Relaxed structures from a DFT study of Y on In's site at the intrinsic stacking fault on (111) in InSb (F-43m)

They can include metastable forms, forms that only their symmetry keeps from distorting, and reference structures, such as a clean host or a free molecule. Many lattices were held, and may come from another functional. Learned potentials proposed many of the starting structures, and made any amorphous part.

A periodic cell with the fault and a point defect at one site (59 In, 60 Sb and 1 Y atoms), relaxed in r2SCAN:
120
Lattice="13.928 -8.0413 0 0 16.0826 0 0 0 18.9736" pbc="T T T"
In 4.642 0.003 0.001
In 9.297 -0.006 0.009
In 2.323 4.02 0.001
In 6.962 4.02 0.001
In 13.915 8.035 0.009
In 4.642 8.056 0.009
Sb 11.603 -4.017 2.824
Sb 4.642 0.008 2.842
Sb 9.288 -0.002 2.845
Sb 13.923 0.001 2.824
Sb 2.327 4.017 2.842
Sb 6.956 4.017 2.842
Sb 11.609 4.024 2.824
Sb 4.642 8.046 2.845
Sb 9.289 8.043 2.824
Sb 13.924 8.04 2.844
Sb 2.322 12.058 2.824
Sb 6.962 12.058 2.824
In 9.285 -5.361 3.769
In 13.922 -5.354 3.767
In 6.961 -1.347 3.767
In 11.61 -1.342 3.781
In 4.642 2.681 3.82
In 9.29 2.687 3.767
In 2.313 6.703 3.767
In 6.971 6.703 3.767
In 11.602 6.7 3.78
In -0.001 10.722 3.768
In 4.642 10.726 3.781
In 2.323 14.735 3.767
Sb 9.284 -5.361 6.611
Sb 13.911 -5.35 6.606
Sb 6.962 -1.36 6.606
Sb 11.607 -1.341 6.623
Sb 9.3 2.692 6.606
Sb 2.303 6.71 6.606
Sb 6.981 6.709 6.606
Sb 11.605 6.701 6.623
Sb -0.001 10.721 6.611
Sb 4.642 10.723 6.623
Sb 2.321 14.723 6.606
Sb 4.642 2.68 6.669
In 2.282 1.318 7.543
In 7.003 1.318 7.543
In 4.642 5.406 7.543
In 9.287 -2.684 7.565
In 13.925 -2.679 7.58
In 11.61 1.341 7.566
In 9.288 5.363 7.579
In 13.926 5.356 7.566
In 2.319 9.386 7.566
In 6.966 9.384 7.566
In 11.601 9.383 7.566
In 4.642 13.4 7.58
Sb 4.642 -2.672 10.433
Sb 9.311 -2.705 10.419
Sb 2.194 1.267 10.38
Sb 7.088 1.267 10.38
Sb 11.639 1.328 10.42
Sb 13.9 5.338 10.419
Sb 0.007 5.356 10.433
Sb 9.276 5.356 10.433
Sb 4.642 5.504 10.38
Sb 2.312 9.417 10.419
Sb 6.969 9.416 10.42
Sb 11.572 9.37 10.419
Y 4.641 2.679 11.323
In 13.874 -5.373 11.377
In 7 -1.38 11.378
In 11.613 -1.346 11.378
In 9.336 2.669 11.377
In 13.926 2.681 11.391
In 11.597 6.696 11.379
In 2.304 6.752 11.377
In 6.979 6.751 11.377
In 4.64 10.73 11.378
In 9.284 10.72 11.391
In 2.284 14.702 11.378
Sb 9.284 -5.36 14.241
Sb 2.317 -1.336 14.233
Sb 6.967 -1.337 14.233
Sb 11.608 -1.34 14.232
Sb 0.001 2.676 14.233
Sb 9.284 2.677 14.233
Sb 2.325 6.703 14.233
Sb 6.96 6.702 14.232
Sb 11.606 6.701 14.233
Sb 0 10.721 14.241
Sb 4.643 10.724 14.232
Sb 4.643 2.681 14.31
In 11.608 -6.701 15.179
In 4.642 -2.677 15.174
In 9.286 -2.677 15.179
In 2.314 1.337 15.213
In 6.973 1.336 15.213
In 11.604 1.34 15.179
In 0.003 5.359 15.174
In 4.643 5.371 15.213
In 9.284 5.361 15.174
In 2.325 9.381 15.179
In 6.962 9.38 15.179
In 0 13.404 15.179
Sb 11.605 -6.702 18.021
Sb 4.642 -2.675 18.019
Sb 9.286 -2.68 18.021
Sb 2.308 1.333 18.049
Sb 6.976 1.333 18.049
Sb 11.606 1.339 18.021
Sb 0.004 5.358 18.018
Sb 4.642 5.376 18.049
Sb 9.28 5.359 18.018
Sb 13.926 5.361 18.021
Sb 2.322 9.382 18.021
Sb 6.962 9.383 18.021
In 6.962 -4.019 18.959
In 11.607 -4.02 18.958
In 11.605 4.021 18.958
In 0 8.04 18.959
In 9.284 8.041 18.958
In 2.322 12.063 18.959

A periodic cell with the fault and a point defect at one site (59 In, 60 Sb and 1 Y atoms), relaxed in r2SCAN:
120
Lattice="13.928 -8.0413 0 0 16.0826 0 0 0 18.9736" pbc="T T T"
Sb 6.962 -4.017 2.834
Sb 11.581 -4.006 2.802
Sb 0.002 0.002 2.835
Sb 4.638 0.003 2.834
Sb 9.28 0 2.833
Sb 2.321 4.018 2.834
Sb 6.988 4.035 2.799
Sb 11.608 4.024 2.833
Sb 0.001 8.039 2.834
Sb 4.641 8.038 2.833
Sb 9.288 8.041 2.833
Sb 2.321 12.035 2.801
In 13.895 -5.341 3.743
In 4.676 2.701 3.743
In 2.321 14.705 3.743
In 6.959 -1.337 3.782
In 11.604 -1.336 3.772
In 9.289 2.681 3.772
In 13.926 2.678 3.773
In 2.321 6.697 3.782
In 6.966 6.705 3.772
In 11.61 6.703 3.782
In 4.645 10.719 3.772
In 9.281 10.722 3.773
Sb 13.819 -5.298 6.574
Sb 6.953 -1.336 6.626
Sb 11.58 -1.321 6.615
Sb 13.925 2.649 6.616
Sb 4.748 2.743 6.573
Sb 9.313 2.692 6.615
Sb 2.321 6.692 6.626
Sb 6.99 6.718 6.615
Sb 11.615 6.706 6.626
Sb 4.648 10.69 6.615
Sb 9.256 10.735 6.615
Sb 2.32 14.62 6.575
In 9.275 -2.674 7.574
In 13.894 -2.647 7.568
Y 2.32 1.341 7.578
In 11.606 1.341 7.578
In 7.007 1.353 7.567
In 13.917 5.316 7.567
In 4.676 5.393 7.567
In 9.295 5.366 7.575
In 2.322 9.371 7.575
In 6.965 9.38 7.578
In 11.562 9.395 7.567
In 4.651 13.357 7.567
Sb 11.608 -6.697 10.425
Sb 9.283 -2.681 10.428
Sb 13.923 -2.684 10.425
Sb 6.96 1.346 10.424
Sb 11.606 1.34 10.429
Sb 4.646 5.356 10.424
Sb 9.283 5.36 10.428
Sb 2.32 9.381 10.428
Sb 6.963 9.382 10.429
Sb 0.004 13.402 10.424
Sb 4.636 13.401 10.424
Sb 2.319 1.341 10.547
In 13.909 -5.351 11.425
In 6.959 -1.339 11.369
In 11.605 -1.341 11.378
In 4.656 2.69 11.424
In 9.283 2.677 11.378
In 13.926 2.683 11.378
In 2.32 6.697 11.369
In 6.961 6.701 11.378
In 11.607 6.702 11.369
In 4.641 10.723 11.378
In 9.285 10.72 11.378
In 2.32 14.723 11.423
Sb 9.282 -5.36 14.233
Sb 6.96 -1.338 14.224
Sb 11.605 -1.337 14.233
Sb 9.287 2.682 14.233
Sb 2.321 6.696 14.223
Sb 6.966 6.703 14.233
Sb 11.612 6.705 14.224
Sb 0 10.719 14.232
Sb 4.644 10.719 14.232
Sb 13.914 -5.352 14.269
Sb 4.658 2.689 14.268
Sb 2.321 14.726 14.268
In 4.653 -2.687 15.189
In 9.28 -2.676 15.169
In 2.322 1.341 15.172
In 6.976 1.335 15.189
In 11.606 1.342 15.179
In -0.001 5.374 15.19
In 4.644 5.374 15.189
In 9.293 5.365 15.168
In 13.918 5.353 15.189
In 2.322 9.376 15.168
In 6.964 9.381 15.179
In 11.595 9.378 15.189
Sb 4.647 -2.681 18.027
Sb 9.275 -2.675 18.01
Sb 2.321 1.34 18.018
Sb 6.966 1.337 18.027
Sb 11.606 1.34 18.022
Sb 0.001 5.365 18.028
Sb 4.641 5.365 18.027
Sb 9.296 5.367 18.008
Sb 13.924 5.36 18.027
Sb 2.321 9.37 18.009
Sb 6.964 9.382 18.022
Sb 11.604 9.378 18.028
In 11.596 -4.014 18.94
In 6.976 4.028 18.939
In 2.322 12.049 18.94
In 6.965 -4.022 18.969
In 0.002 0.002 18.969
In 4.641 0.002 18.969
In 9.287 0 18.968
In 2.321 4.019 18.969
In 11.606 4.019 18.969
In -0.001 8.044 18.969
In 4.643 8.044 18.968
In 9.283 8.041 18.968

A periodic cell with the fault and a point defect at one site (59 In, 60 Sb and 1 Y atoms), relaxed in r2SCAN:
120
Lattice="13.928 -8.0413 0 0 16.0826 0 0 0 18.9736" pbc="T T T"
In 4.645 -0.001 0.027
In 2.321 4.024 0.027
In 13.923 8.04 0.027
Sb 6.963 -4.021 2.832
Sb 11.608 -4.022 2.834
Sb 9.285 0 2.832
Sb 13.926 0.001 2.832
Sb 6.96 4.019 2.835
Sb 11.605 4.02 2.833
Sb 4.642 8.043 2.832
Sb 9.283 8.042 2.832
Sb 2.32 12.066 2.834
Sb 4.652 -0.006 2.86
Sb 2.32 4.033 2.86
Sb 13.916 8.036 2.86
In 9.285 -5.36 3.773
In 2.32 -1.339 3.789
In 6.976 -1.347 3.787
In 11.605 -1.34 3.773
In 0 2.681 3.789
In 4.64 2.68 3.789
In 9.284 2.681 3.773
In 2.32 6.716 3.786
In 6.963 6.701 3.773
In 11.593 6.694 3.786
In -0.001 10.723 3.773
In 4.641 10.722 3.773
Sb 9.281 -5.359 6.615
Sb 2.32 -1.334 6.634
Sb 6.972 -1.346 6.623
Sb 11.603 -1.338 6.614
Sb 0.004 2.677 6.634
Sb 4.636 2.677 6.634
Sb 9.286 2.682 6.615
Sb 13.927 2.678 6.615
Sb 2.319 6.712 6.622
Sb 6.965 6.702 6.615
Sb 11.596 6.696 6.623
Sb 4.641 10.719 6.615
In 4.646 -2.684 7.559
In 9.291 -2.683 7.574
In 13.926 -2.674 7.558
In 2.321 1.341 7.612
In 6.969 1.337 7.559
In 11.605 1.341 7.565
In 4.642 5.368 7.559
In 9.278 5.358 7.574
In 13.922 5.357 7.559
In 2.321 9.389 7.574
In 6.963 9.381 7.565
In 11.599 9.38 7.559
Sb 4.658 -2.69 10.409
Sb 9.286 -2.682 10.427
Sb 6.979 1.33 10.409
Sb 11.606 1.34 10.418
Sb -0.001 5.381 10.409
Sb 4.64 5.38 10.409
Sb 9.28 5.359 10.427
Sb 13.909 5.353 10.409
Sb 2.319 9.385 10.427
Sb 6.962 9.382 10.418
Sb 11.589 9.371 10.409
Sb 2.32 1.34 10.474
In 13.886 -5.338 11.348
In 4.68 2.703 11.349
In 2.319 14.696 11.349
In 6.965 -1.342 11.381
In 11.603 -1.337 11.375
In 9.287 2.677 11.375
In 13.922 2.679 11.376
In 2.319 6.705 11.381
In 6.962 6.706 11.375
In 11.599 6.698 11.381
In 4.643 10.718 11.375
In 9.28 10.719 11.376
Sb 13.794 -5.284 14.184
Sb 6.957 -1.337 14.235
Sb 11.579 -1.315 14.228
Sb 13.92 2.646 14.229
Sb 9.316 2.693 14.228
Sb 4.774 2.756 14.184
Sb 2.32 6.694 14.235
Sb 6.989 6.724 14.228
Sb 11.612 6.705 14.235
Sb 4.648 10.688 14.228
Sb 9.251 10.733 14.228
Sb 2.321 14.591 14.185
Y 2.32 1.341 15.097
In 9.278 -2.675 15.182
In 13.893 -2.638 15.179
In 7.016 1.348 15.18
In 11.604 1.342 15.192
In 13.909 5.311 15.179
In 4.675 5.403 15.179
In 9.292 5.366 15.183
In 2.321 9.373 15.182
In 6.962 9.382 15.192
In 11.552 9.39 15.179
In 4.661 13.352 15.179
Sb 11.609 -6.702 18.024
Sb 4.64 -2.677 18.024
Sb 9.284 -2.68 18.024
Sb 6.959 1.339 18.025
Sb 11.606 1.34 18.031
Sb 0.002 5.358 18.024
Sb 4.638 5.359 18.024
Sb 9.284 5.361 18.025
Sb 2.32 9.381 18.024
Sb 6.963 9.382 18.031
Sb -0.001 13.406 18.024
Sb 2.321 1.341 18.091
In 6.96 -4.017 18.967
In 11.606 -4.02 18.966
In 9.281 0.002 18.967
In 6.962 4.021 18.967
In 11.608 4.023 18.967
In 0 8.038 18.967
In 4.641 8.038 18.967
In 9.288 8.043 18.967
In 2.32 12.063 18.967

A periodic cell with the fault and a point defect at one site (59 In, 60 Sb and 1 Y atoms), relaxed in r2SCAN:
120
Lattice="13.928 -8.0413 0 0 16.0826 0 0 0 18.9736" pbc="T T T"
Sb 11.579 -4.007 2.83
Sb 4.642 -0.123 2.782
Sb 0.007 0.003 2.834
Sb 9.277 0.005 2.834
Sb 13.903 0.018 2.83
Sb 11.635 4.032 2.83
Sb 2.213 4.083 2.783
Sb 7.07 4.083 2.781
Sb 4.643 8.033 2.834
Sb 9.31 8.059 2.83
Sb 2.318 12.031 2.83
Sb 6.969 12.032 2.83
In 9.286 -5.362 3.785
In 13.884 -5.351 3.774
In 6.975 -1.382 3.773
In 11.596 -1.334 3.783
Y 4.642 2.681 3.775
In 9.327 2.692 3.773
In 2.291 6.734 3.774
In 6.995 6.732 3.773
In 11.616 6.706 3.783
In 0.001 10.722 3.785
In 4.643 10.71 3.783
In 2.31 14.7 3.772
Sb 9.285 -5.36 6.624
Sb 2.324 -1.336 6.62
Sb 6.961 -1.337 6.621
Sb 11.604 -1.338 6.625
Sb 0.005 2.681 6.621
Sb 9.28 2.681 6.621
Sb 2.322 6.697 6.621
Sb 6.962 6.696 6.62
Sb 11.609 6.702 6.625
Sb 0 10.721 6.624
Sb 4.644 10.72 6.625
Sb 4.642 2.681 6.748
In 11.61 -6.697 7.568
In 4.642 -2.68 7.571
In 9.28 -2.678 7.568
In 2.307 1.332 7.62
In 6.979 1.332 7.619
In 11.602 1.346 7.568
In -0.001 5.361 7.571
In 4.642 5.379 7.619
In 9.287 5.362 7.571
In 2.321 9.377 7.568
In 6.966 9.375 7.567
In 0.006 13.403 7.568
Sb 11.605 -6.7 10.422
Sb 4.642 -2.682 10.426
Sb 9.284 -2.683 10.422
Sb 13.926 -2.68 10.427
Sb 11.608 1.341 10.422
Sb 9.285 5.361 10.427
Sb 2.318 9.382 10.422
Sb 6.966 9.383 10.422
Sb 0 13.4 10.422
Sb 2.304 1.331 10.461
Sb 6.979 1.331 10.461
Sb 4.642 5.379 10.461
In 9.285 -5.362 11.376
In 13.914 -5.356 11.39
In 6.965 -1.354 11.389
In 11.601 -1.339 11.369
In 4.64 2.68 11.367
In 9.297 2.684 11.389
In 2.31 6.71 11.389
In 6.973 6.71 11.389
In 11.608 6.702 11.368
In -0.001 10.722 11.376
In 4.641 10.717 11.368
In 2.318 14.728 11.389
Sb 9.286 -5.36 14.231
Sb 13.925 -5.357 14.239
Sb 6.963 -1.345 14.238
Sb 11.595 -1.332 14.222
Sb 4.644 2.682 14.225
Sb 9.288 2.685 14.238
Sb 2.317 6.703 14.238
Sb 6.969 6.702 14.238
Sb 11.621 6.709 14.22
Sb 0.001 10.722 14.231
Sb 4.644 10.707 14.22
Sb 2.323 14.739 14.239
In 11.606 -6.697 15.179
In 9.285 -2.681 15.179
In 13.912 -2.671 15.161
In 2.324 1.342 15.176
In 6.963 1.341 15.176
In 11.607 1.344 15.179
In 4.642 5.361 15.176
In 9.304 5.372 15.16
In 2.321 9.382 15.179
In 6.967 9.381 15.179
In 0.003 13.4 15.179
In 4.643 13.383 15.16
Sb 11.609 -6.701 18.021
Sb 9.283 -2.677 18.021
Sb 13.9 -2.664 17.995
Sb 2.323 1.341 18.019
Sb 6.961 1.342 18.018
Sb 11.603 1.341 18.021
Sb 4.643 5.359 18.019
Sb 9.313 5.377 17.992
Sb 2.322 9.379 18.021
Sb 6.964 9.379 18.021
Sb 0.002 13.404 18.021
Sb 4.643 13.37 17.993
In 4.642 -0.038 18.927
In 2.289 4.04 18.927
In 6.998 4.041 18.925
In 6.968 -4.025 18.964
In 11.601 -4.022 18.964
In 0.004 0.002 18.967
In 9.281 0.003 18.967
In 13.926 0.006 18.964
In 11.612 4.02 18.964
In 4.643 8.038 18.967
In 9.287 8.046 18.964
In 2.319 12.059 18.964

A periodic cell with the fault and a point defect at one site (59 In, 60 Sb and 1 Y atoms), relaxed in r2SCAN:
120
Lattice="13.928 -8.0413 0 0 16.0826 0 0 0 18.9736" pbc="T T T"
In 9.283 0 0.002
In 4.641 8.041 0.002
Sb 6.963 -4.02 2.833
Sb 11.608 -4.023 2.832
Sb 4.639 0 2.832
Sb 9.285 0 2.839
Sb 2.318 4.018 2.832
Sb 6.963 4.021 2.833
Sb 11.607 4.024 2.832
Sb -0.001 8.041 2.833
Sb 4.642 8.042 2.839
Sb 9.288 8.041 2.832
Sb 2.319 12.065 2.832
Sb 0 0 2.962
In 9.285 -5.361 3.776
In 2.337 -1.349 3.824
In 6.96 -1.339 3.775
In 11.608 -1.344 3.775
In -0.001 2.699 3.823
In 4.641 2.681 3.776
In 9.287 2.684 3.775
In 2.32 6.698 3.775
In 6.968 6.702 3.775
In 11.591 6.693 3.824
In -0.001 10.723 3.776
In 4.639 10.725 3.775
Sb 9.283 -5.361 6.62
Sb 6.963 -1.343 6.617
Sb 11.608 -1.338 6.617
Sb 4.642 2.681 6.62
Sb 9.281 2.682 6.617
Sb 2.318 6.703 6.617
Sb 6.962 6.698 6.617
Sb -0.001 10.721 6.62
Sb 4.644 10.723 6.617
Sb 13.927 -5.343 6.656
Sb 2.335 -1.349 6.656
Sb 11.59 6.692 6.656
In 11.603 -6.699 7.577
In 4.657 -2.689 7.589
In 9.287 -2.677 7.563
In 2.323 1.342 7.576
In 6.964 1.336 7.563
In 11.602 1.342 7.563
In -0.001 5.379 7.589
In 4.639 5.364 7.563
In 9.269 5.353 7.589
In 2.325 9.383 7.563
In 6.962 9.378 7.563
In -0.001 13.399 7.577
Sb 11.603 -6.7 10.43
Sb 4.647 -2.684 10.438
Sb 9.283 -2.674 10.416
Sb 13.926 -2.674 10.437
Sb 2.322 1.341 10.43
Sb 6.968 1.338 10.416
Sb 11.6 1.337 10.416
Sb 4.642 5.367 10.416
Sb 9.278 5.357 10.437
Sb 13.926 5.358 10.43
Sb 2.325 9.378 10.416
Sb 6.957 9.379 10.416
In 9.273 -5.355 11.356
In 13.926 -5.359 11.379
In 6.965 -1.338 11.379
In 11.601 -1.339 11.379
In 4.651 2.686 11.356
In 9.284 2.676 11.379
In 13.926 2.668 11.356
In 2.323 6.702 11.379
In 6.959 6.703 11.379
In 11.602 6.699 11.38
In 4.64 10.717 11.379
In 2.321 14.74 11.38
Sb 9.259 -5.346 14.202
Sb 2.317 -1.338 14.233
Sb 6.961 -1.338 14.232
Sb 11.605 -1.343 14.232
Sb -0.001 2.677 14.233
Sb 4.668 2.695 14.202
Sb 9.287 2.682 14.232
Sb 2.321 6.698 14.232
Sb 6.965 6.703 14.232
Sb 11.609 6.703 14.233
Sb -0.001 10.692 14.202
Sb 4.64 10.723 14.232
In 11.573 -6.681 15.144
In 2.355 1.36 15.145
In 0 13.364 15.144
In 4.639 -2.678 15.178
In 9.283 -2.676 15.176
In 6.968 1.34 15.176
In 11.603 1.337 15.176
In -0.001 5.357 15.178
In 4.644 5.365 15.176
In 9.288 5.364 15.178
In 2.324 9.378 15.176
In 6.959 9.381 15.176
Sb 11.495 -6.637 17.975
Sb 4.636 -2.677 18.022
Sb 9.26 -2.661 18.018
Sb 11.601 1.31 18.018
Sb 2.429 1.403 17.975
Sb 6.99 1.352 18.018
Sb -0.001 5.354 18.021
Sb 4.665 5.379 18.018
Sb 9.29 5.364 18.021
Sb 2.325 9.351 18.018
Sb 6.934 9.393 18.018
Sb -0.001 13.273 17.975
In 6.955 -4.016 18.969
In 11.576 -3.986 18.962
In 4.685 0.008 18.962
In 6.971 4.026 18.969
In 11.591 3.978 18.961
In 2.35 4.054 18.962
In -0.001 8.031 18.968
In 9.24 8.05 18.961
Y 13.926 8.039 18.957
In 2.336 12.018 18.962
